Relaxed structures: I4/mmm ZrAl3(001) on P4/mmm CoPt(001)

4 cells of ZrAl3(001) on 9 of CoPt(001), with [100] along [100]; the film is strained by +0.4% and +0.4% in the plane and −0.1% along its normal. The learned potential PET-MAD placed the film on the substrate, for up to three pairs of terminations. DFT then relaxed up to 6 Å on each side of the interface, with the rest of the substrate held and the rest of the film rigid, and the same atoms of each slab alone.

The interface (48 Al, 36 Co, 36 Pt and 16 Zr atoms), relaxed in r2SCAN+rVV10:
136
Lattice="8.0157 0 0 0 8.0157 0 0 0 43.2" pbc="T T F"
Pt 1.336 1.336 6.732
Pt 4.008 1.336 6.732
Pt 6.68 1.336 6.732
Pt 1.336 4.008 6.732
Pt 4.008 4.008 6.732
Pt 6.68 4.008 6.732
Pt 1.336 6.68 6.732
Pt 4.008 6.68 6.732
Pt 6.68 6.68 6.732
Co 0 0 8.588
Co 2.672 0 8.588
Co 5.344 0 8.588
Co 0 2.672 8.588
Co 2.672 2.672 8.588
Co 5.344 2.672 8.588
Co 0 5.344 8.588
Co 2.672 5.344 8.588
Co 5.344 5.344 8.588
Pt 1.336 1.336 10.444
Pt 4.008 1.336 10.444
Pt 6.68 1.336 10.444
Pt 1.336 4.008 10.444
Pt 4.008 4.008 10.444
Pt 6.68 4.008 10.444
Pt 1.336 6.68 10.444
Pt 4.008 6.68 10.444
Pt 6.68 6.68 10.444
Co 0 0 12.299
Co 2.672 0 12.299
Co 5.344 0 12.299
Co 0 2.672 12.299
Co 2.672 2.672 12.299
Co 5.344 2.672 12.299
Co 0 5.344 12.299
Co 2.672 5.344 12.299
Co 5.344 5.344 12.299
Pt 1.336 1.336 14.155
Pt 4.008 1.336 14.155
Pt 6.68 1.336 14.155
Pt 1.336 4.008 14.155
Pt 4.008 4.008 14.155
Pt 6.68 4.008 14.155
Pt 1.336 6.68 14.155
Pt 4.008 6.68 14.155
Pt 6.68 6.68 14.155
Co 0 0 16.009
Co 2.636 0 15.999
Co 5.38 0 15.999
Co 0 2.636 15.999
Co 2.655 2.655 15.984
Co 5.362 2.654 15.985
Co 0 5.38 16
Co 2.654 5.361 15.984
Co 5.361 5.361 15.984
Pt 4.008 1.352 17.771
Pt 1.352 4.008 17.77
Pt 4.008 4.008 17.831
Pt 6.664 4.008 17.771
Pt 4.008 6.664 17.77
Pt 1.325 1.325 17.93
Pt 6.691 1.325 17.93
Pt 1.325 6.691 17.93
Pt 6.691 6.691 17.93
Co 2.818 0 19.625
Co 0.002 2.817 19.625
Co 0 5.198 19.625
Co 5.198 8.014 19.625
Co 2.679 2.68 19.668
Co 5.337 2.678 19.667
Co 2.68 5.336 19.666
Co 5.335 5.337 19.668
Co 8.014 0.001 19.862
Al 4.007 1.734 21.514
Al 1.73 4.01 21.512
Al 6.281 4.008 21.514
Al 4.006 6.284 21.513
Al 1.858 0.001 21.752
Al 6.154 0.001 21.753
Al 8.013 1.86 21.753
Al 8.013 6.157 21.752
Al 4.006 4.009 23.595
Al 4.006 0.001 23.765
Al 8.014 0.001 23.847
Zr 2.025 2.028 23.812
Zr 5.987 2.028 23.813
Al 8.014 4.009 23.765
Zr 2.025 5.99 23.813
Zr 5.987 5.99 23.813
Al 2.011 0.001 25.872
Al 6 0.001 25.872
Al 4.006 2.014 25.863
Al 8.014 2.014 25.872
Al 2.012 4.009 25.863
Al 6 4.009 25.863
Al 4.006 6.003 25.863
Al 8.014 6.003 25.872
Zr 2.002 2.005 27.895
Zr 6.01 2.005 27.895
Zr 2.002 6.013 27.895
Zr 6.01 6.013 27.895
Al 4.006 0.001 28.01
Al 8.014 0.001 28.01
Al 4.006 4.009 28.01
Al 8.014 4.009 28.01
Al 2.003 0.003 30.148
Al 6.011 0.003 30.148
Al 4.005 2.002 30.147
Al 8.013 2.002 30.147
Al 2.003 4.011 30.148
Al 6.011 4.011 30.148
Al 4.005 6.01 30.147
Al 8.013 6.01 30.147
Al 2.005 2.003 32.235
Al 6.012 2.003 32.235
Al 2.005 6.011 32.235
Al 6.012 6.011 32.235
Zr 0.002 4.007 32.402
Zr 4.01 4.007 32.402
Zr 0.002 8.015 32.402
Zr 4.01 8.015 32.402
Al 2.003 0.001 34.417
Al 6.011 0.001 34.417
Al -0.001 2.004 34.417
Al 4.007 2.004 34.417
Al 2.003 4.008 34.417
Al 6.011 4.008 34.417
Al -0.001 6.012 34.417
Al 4.007 6.012 34.417
Zr 4.004 4.006 36.368
Zr 8.012 4.006 36.368
Zr 4.004 8.014 36.368
Zr 8.012 8.014 36.368
Al 1.999 2.006 36.551
Al 6.007 2.006 36.551
Al 1.999 6.013 36.551
Al 6.007 6.013 36.551

The strained slab of I4/mmm ZrAl3(001) alone (48 Al and 16 Zr atoms), relaxed in r2SCAN+rVV10:
64
Lattice="8.0157 0 0 0 8.0157 0 0 0 28" pbc="T T F"
Al 2.001 0.004 6.563
Al 6.008 0.004 6.563
Al 4.005 2.008 6.563
Al 8.013 2.008 6.563
Al 2.001 4.012 6.563
Al 6.008 4.012 6.563
Al 4.005 6.016 6.563
Al 8.013 6.016 6.563
Al 4.005 0.004 8.658
Al 8.013 0.004 8.658
Zr 2.001 2.008 8.708
Zr 6.009 2.008 8.708
Al 4.005 4.012 8.658
Al 8.013 4.012 8.658
Zr 2.001 6.016 8.708
Zr 6.009 6.016 8.708
Al 2.002 0.004 10.777
Al 6.01 0.004 10.777
Al 4.006 2.008 10.777
Al 8.014 2.008 10.777
Al 2.002 4.012 10.777
Al 6.01 4.012 10.777
Al 4.006 6.016 10.777
Al 8.014 6.016 10.777
Zr 2.002 2.008 12.791
Zr 6.01 2.008 12.791
Zr 2.002 6.016 12.791
Zr 6.01 6.016 12.791
Al 4.006 0.004 12.905
Al 8.014 0.004 12.905
Al 4.006 4.012 12.905
Al 8.014 4.012 12.905
Al 2.004 0.006 15.044
Al 6.012 0.006 15.044
Al 4.005 2.005 15.043
Al 8.013 2.005 15.043
Al 2.004 4.014 15.044
Al 6.012 4.014 15.044
Al 4.005 6.013 15.043
Al 8.013 6.013 15.043
Al 2.005 2.007 17.131
Al 6.013 2.007 17.131
Al 2.005 6.014 17.131
Al 6.013 6.014 17.131
Zr 0.002 0.002 17.298
Zr 4.01 0.002 17.298
Zr 0.002 4.01 17.298
Zr 4.01 4.01 17.298
Al 2.003 0.004 19.313
Al 6.011 0.004 19.313
Al 0 2.007 19.313
Al 4.008 2.007 19.313
Al 2.003 4.012 19.313
Al 6.011 4.012 19.313
Al 0 6.015 19.313
Al 4.008 6.015 19.313
Zr 4.005 0.002 21.263
Zr 8.012 0.002 21.263
Zr 4.005 4.01 21.263
Zr 8.012 4.01 21.263
Al 2 2.009 21.447
Al 6.008 2.009 21.447
Al 2 6.017 21.447
Al 6.008 6.017 21.447

The interface (48 Al, 36 Co, 36 Pt and 16 Zr atoms), relaxed in r2SCAN+rVV10:
136
Lattice="8.0157 0 0 0 8.0157 0 0 0 43.2" pbc="T T F"
Co 0 0 6.663
Co 2.672 0 6.663
Co 5.344 0 6.663
Co 0 2.672 6.663
Co 2.672 2.672 6.663
Co 5.344 2.672 6.663
Co 0 5.344 6.663
Co 2.672 5.344 6.663
Co 5.344 5.344 6.663
Pt 1.336 1.336 8.518
Pt 4.008 1.336 8.518
Pt 6.68 1.336 8.518
Pt 1.336 4.008 8.518
Pt 4.008 4.008 8.518
Pt 6.68 4.008 8.518
Pt 1.336 6.68 8.518
Pt 4.008 6.68 8.518
Pt 6.68 6.68 8.518
Co 0 0 10.374
Co 2.672 0 10.374
Co 5.344 0 10.374
Co 0 2.672 10.374
Co 2.672 2.672 10.374
Co 5.344 2.672 10.374
Co 0 5.344 10.374
Co 2.672 5.344 10.374
Co 5.344 5.344 10.374
Pt 1.336 1.336 12.229
Pt 4.008 1.336 12.229
Pt 6.68 1.336 12.229
Pt 1.336 4.008 12.229
Pt 4.008 4.008 12.229
Pt 6.68 4.008 12.229
Pt 1.336 6.68 12.229
Pt 4.008 6.68 12.229
Pt 6.68 6.68 12.229
Co 0 0 14.085
Co 2.672 0 14.085
Co 5.344 0 14.085
Co 0 2.672 14.085
Co 2.672 2.672 14.085
Co 5.344 2.672 14.085
Co 0 5.344 14.085
Co 2.672 5.344 14.085
Co 5.344 5.344 14.085
Pt 1.336 1.336 15.929
Pt 4 1.337 15.922
Pt 6.687 1.337 15.922
Pt 1.336 4.001 15.922
Pt 4.008 4.008 15.936
Pt 6.68 4.008 15.936
Pt 1.336 6.688 15.922
Pt 4.008 6.68 15.936
Pt 6.68 6.68 15.936
Co 5.344 0.013 17.743
Co 5.344 2.661 17.745
Co 0.012 5.345 17.744
Co 2.66 5.345 17.744
Co 0.043 0.043 17.816
Co 2.629 0.043 17.816
Co 0.042 2.631 17.815
Co 2.63 2.631 17.815
Co 5.344 5.343 17.812
Pt 4.032 1.337 19.544
Pt 6.655 1.337 19.544
Pt 1.336 4.034 19.54
Pt 1.336 6.657 19.547
Pt 4.004 4.005 19.593
Pt 6.684 4.006 19.593
Pt 4.005 6.684 19.587
Pt 6.683 6.684 19.587
Pt 1.336 1.34 20.038
Al 5.344 3.123 21.502
Al 3.112 5.353 21.497
Al 7.575 5.353 21.498
Al 5.344 7.588 21.492
Al 3.214 1.346 21.81
Al 7.474 1.346 21.81
Al 1.336 3.223 21.809
Al 1.336 7.482 21.811
Al 5.344 5.354 23.61
Al 5.344 1.346 23.758
Zr 3.365 3.376 23.843
Zr 7.322 3.376 23.843
Al 1.336 5.354 23.758
Zr 3.366 7.332 23.844
Zr 7.322 7.332 23.844
Al 1.336 1.346 23.896
Al 3.348 1.347 25.9
Al 7.34 1.347 25.9
Al 1.336 3.358 25.9
Al 5.344 3.36 25.888
Al 3.349 5.354 25.888
Al 7.339 5.354 25.888
Al 5.344 7.349 25.888
Al 1.336 7.351 25.9
Zr 3.34 3.35 27.924
Zr 7.348 3.35 27.924
Zr 3.34 7.358 27.924
Zr 7.348 7.358 27.924
Al 1.336 1.346 28.038
Al 5.344 1.346 28.038
Al 1.336 5.354 28.038
Al 5.344 5.354 28.038
Al 3.341 1.349 30.177
Al 7.349 1.349 30.177
Al 1.335 3.348 30.176
Al 5.343 3.348 30.176
Al 3.341 5.356 30.177
Al 7.349 5.356 30.177
Al 1.335 7.356 30.176
Al 5.343 7.356 30.176
Al 3.343 3.349 32.264
Al 7.351 3.349 32.264
Al 3.343 7.357 32.264
Al 7.351 7.357 32.264
Zr 1.34 1.345 32.431
Zr 5.348 1.345 32.431
Zr 1.34 5.353 32.431
Zr 5.348 5.353 32.431
Al 3.341 1.346 34.446
Al 7.349 1.346 34.446
Al 1.337 3.35 34.446
Al 5.345 3.35 34.446
Al 3.341 5.354 34.446
Al 7.349 5.354 34.446
Al 1.337 7.358 34.446
Al 5.345 7.358 34.446
Zr 1.334 1.344 36.397
Zr 5.342 1.344 36.397
Zr 1.334 5.352 36.397
Zr 5.342 5.352 36.397
Al 3.337 3.351 36.58
Al 7.345 3.351 36.58
Al 3.337 7.359 36.58
Al 7.345 7.359 36.58

The interface (48 Al, 36 Co, 36 Pt and 16 Zr atoms), relaxed in r2SCAN+rVV10:
136
Lattice="8.0157 0 0 0 8.0157 0 0 0 43.2" pbc="T T F"
Pt 1.336 1.336 6.681
Pt 4.008 1.336 6.681
Pt 6.68 1.336 6.681
Pt 1.336 4.008 6.681
Pt 4.008 4.008 6.681
Pt 6.68 4.008 6.681
Pt 1.336 6.68 6.681
Pt 4.008 6.68 6.681
Pt 6.68 6.68 6.681
Co 0 0 8.537
Co 2.672 0 8.537
Co 5.344 0 8.537
Co 0 2.672 8.537
Co 2.672 2.672 8.537
Co 5.344 2.672 8.537
Co 0 5.344 8.537
Co 2.672 5.344 8.537
Co 5.344 5.344 8.537
Pt 1.336 1.336 10.392
Pt 4.008 1.336 10.392
Pt 6.68 1.336 10.392
Pt 1.336 4.008 10.392
Pt 4.008 4.008 10.392
Pt 6.68 4.008 10.392
Pt 1.336 6.68 10.392
Pt 4.008 6.68 10.392
Pt 6.68 6.68 10.392
Co 0 0 12.248
Co 2.672 0 12.248
Co 5.344 0 12.248
Co 0 2.672 12.248
Co 2.672 2.672 12.248
Co 5.344 2.672 12.248
Co 0 5.344 12.248
Co 2.672 5.344 12.248
Co 5.344 5.344 12.248
Pt 1.336 1.336 14.104
Pt 4.008 1.336 14.104
Pt 6.68 1.336 14.104
Pt 1.336 4.008 14.104
Pt 4.008 4.008 14.104
Pt 6.68 4.008 14.104
Pt 1.336 6.68 14.104
Pt 4.008 6.68 14.104
Pt 6.68 6.68 14.104
Co 2.604 2.739 15.929
Co 5.412 2.74 15.929
Co 2.604 7.946 15.93
Co 5.413 7.946 15.93
Co 0 2.718 15.956
Co 0 5.344 15.998
Co 2.625 5.344 15.956
Co 5.392 5.344 15.956
Co 0 7.968 15.956
Pt 4.008 1.335 17.493
Pt 1.33 1.335 17.759
Pt 6.687 1.335 17.761
Pt 4.009 4.014 17.757
Pt 4.009 6.672 17.764
Pt 1.34 4.003 17.906
Pt 6.678 4.003 17.907
Pt 1.34 6.681 17.908
Pt 6.677 6.681 17.909
Co 2.804 0.134 19.507
Co 5.211 0.134 19.509
Co 2.807 2.538 19.504
Co 5.21 2.539 19.506
Co 0.003 0.038 19.705
Co 0.002 2.627 19.707
Co 0.001 5.341 19.735
Co 2.715 5.338 19.706
Co 5.304 5.337 19.705
Al 4.013 1.325 21.478
Zr 1.927 3.409 21.711
Zr 6.102 3.409 21.71
Zr 1.926 7.249 21.708
Zr 6.103 7.249 21.707
Al 0.007 1.323 21.833
Al 4.014 5.329 21.833
Al 0.007 5.328 22.08
Al 2.033 1.32 23.74
Al 5.997 1.32 23.74
Al 4.015 3.302 23.74
Al 4.015 7.354 23.739
Al 0.007 3.29 23.869
Al 2.046 5.329 23.869
Al 5.984 5.329 23.869
Al 0.007 7.367 23.868
Zr 2.027 3.309 25.844
Zr 6.003 3.309 25.844
Zr 2.027 7.348 25.844
Zr 6.003 7.348 25.844
Al 0.007 1.32 25.967
Al 4.015 1.32 25.958
Al 0.007 5.328 25.974
Al 4.015 5.328 25.967
Al 2.012 1.323 28.096
Al 6.02 1.323 28.096
Al 0.006 3.322 28.095
Al 4.014 3.322 28.095
Al 2.012 5.331 28.096
Al 6.02 5.331 28.096
Al 0.006 7.33 28.095
Al 4.014 7.33 28.095
Al 2.011 3.324 30.233
Al 6.019 3.324 30.233
Al 2.011 7.332 30.233
Al 6.019 7.332 30.233
Zr 0.007 1.32 30.348
Zr 4.015 1.32 30.348
Zr 0.007 5.328 30.348
Zr 4.015 5.328 30.348
Al 2.008 1.319 32.36
Al 6.016 1.319 32.36
Al 0 3.324 32.361
Al 4.008 3.324 32.361
Al 2.008 5.326 32.36
Al 6.016 5.326 32.36
Al 0 7.332 32.361
Al 4.008 7.332 32.361
Zr 0.004 1.319 34.39
Zr 4.012 1.319 34.39
Zr 0.004 5.327 34.39
Zr 4.012 5.327 34.39
Al 2.006 3.324 34.488
Al 6.014 3.324 34.488
Al 2.006 7.332 34.488
Al 6.014 7.332 34.488
Al 2.006 1.319 36.584
Al 6.014 1.319 36.584
Al 0.005 3.323 36.583
Al 4.013 3.323 36.583
Al 2.006 5.327 36.584
Al 6.014 5.327 36.584
Al 0.005 7.331 36.583
Al 4.013 7.331 36.583

The strained slab of I4/mmm ZrAl3(001) alone (48 Al and 16 Zr atoms), relaxed in r2SCAN+rVV10:
64
Lattice="8.0157 0 0 0 8.0157 0 0 0 28" pbc="T T F"
Al 0.006 1.319 6.542
Al 4.014 1.319 6.542
Al 0.006 5.327 6.542
Al 4.014 5.327 6.542
Zr 2.01 3.323 6.673
Zr 6.018 3.323 6.673
Zr 2.01 7.331 6.673
Zr 6.018 7.331 6.673
Al 2.01 1.319 8.644
Al 6.018 1.319 8.644
Al 0.006 3.323 8.644
Al 4.014 3.323 8.644
Al 2.01 5.327 8.644
Al 6.018 5.327 8.644
Al 0.006 7.331 8.644
Al 4.014 7.331 8.644
Zr 2.01 3.323 10.687
Zr 6.018 3.323 10.687
Zr 2.01 7.331 10.687
Zr 6.018 7.331 10.687
Al 0.007 1.319 10.777
Al 4.014 1.319 10.777
Al 0.007 5.327 10.777
Al 4.014 5.327 10.777
Al 2.011 1.322 12.954
Al 6.019 1.322 12.954
Al 0.005 3.321 12.953
Al 4.013 3.321 12.953
Al 2.011 5.33 12.954
Al 6.019 5.33 12.954
Al 0.005 7.329 12.953
Al 4.013 7.329 12.953
Al 2.01 3.323 15.092
Al 6.018 3.323 15.092
Al 2.01 7.331 15.092
Al 6.018 7.331 15.092
Zr 0.007 1.319 15.207
Zr 4.014 1.319 15.207
Zr 0.007 5.327 15.207
Zr 4.014 5.327 15.207
Al 2.007 1.318 17.219
Al 6.015 1.318 17.219
Al 4.007 3.323 17.219
Al 8.014 3.323 17.219
Al 2.007 5.325 17.219
Al 6.015 5.325 17.219
Al 4.007 7.331 17.219
Al 8.014 7.331 17.219
Zr 0.003 1.319 19.248
Zr 4.011 1.319 19.248
Zr 0.003 5.326 19.248
Zr 4.011 5.326 19.248
Al 2.005 3.323 19.346
Al 6.013 3.323 19.346
Al 2.005 7.331 19.346
Al 6.013 7.331 19.346
Al 2.005 1.318 21.443
Al 6.013 1.318 21.443
Al 0.004 3.322 21.442
Al 4.012 3.322 21.442
Al 2.005 5.326 21.443
Al 6.013 5.326 21.443
Al 0.004 7.33 21.442
Al 4.012 7.33 21.442
